Sr2AgPdNi7Au (P-6m2)

This crystal was modelled from SrPdAu4 (P-6m2; itself a constructed crystal) by making a 1 + 1 superlattice of Pd and Ag (0001) planes, then replacing 87.5% of the Au by Ni in an ordered pattern.

The geometry is from r2SCAN (VASP, 450 eV cutoff) under symmetry constraints. Single-point runs followed with PBEsol+SOC (VASP). Values from PBEsol (VASP) follow a separate relaxation.

Computing times, on virtual CPUs of a shared Intel Xeon server
Method | k-points | One run
r2SCAN (VASP) | 6×6×3 | not given
r2SCAN (GPAW) | 6×6×3 | 39 min on 8 CPUs
PBEsol (VASP) | 6×6×3 | not given
PBEsol+SOC (VASP) | 6×6×3 | not given
One run is the wall time to compute the 12-atom cell from scratch, at fixed geometry with those k-points, plus any analysis of its bands, orbitals and charges, which differs between methods.

r2SCAN tends to overstate a metal's moments. The density of states is a broadened average over interpolated bands, and can be 20% or more from the value at the Fermi level itself. Bulk Sr2AgPdNi7Au was computed with parallel spins. At its relaxed geometry under PBEsol, one antiparallel start ends within 15 meV per magnetic atom, so the true order is left open. That test may not hold for r2SCAN, which finds much larger moments.

The crystal is hexagonal, P-6m2 (No. 187), with a = 5.204 Å, c = 8.241 Å. Its sites are Sr 1a (0, 0, 0), 1b (0, 0, 1/2); Ag 1c (1/3, 2/3, 0); Pd 1d (1/3, 2/3, 1/2); Ni 1e (2/3, 1/3, 0), 6n (0.5047, 0.0093, 0.244); Au 1f (2/3, 1/3, 1/2).

Property | Method and value
Formation energy (eV/atom) | r2SCAN gives −0.046, PBEsol gives −0.046
Spin moment per atom (μB) | r2SCAN gives 0.32, PBEsol gives 0.23, PBEsol+SOC gives 0.24
Volume per atom (Å³) | r2SCAN gives 16.11, PBEsol gives 15.65
Density of states within 0.4 eV of E_F (states/eV per atom) | r2SCAN gives 0.83, PBEsol gives 1.17, PBEsol+SOC gives 1.22

It has no band gap in r2SCAN, and the states at the Fermi level are mainly Ni d.

At 0 K, the machine-learned potential MACE-MPA-0 finds no imaginary vibration in a supercell of 48 atoms. Its r2SCAN energy of mixing from Sr2AgPdAu8 and Sr2AgPdNi8 in the P-6m2 structure is +16 meV/atom.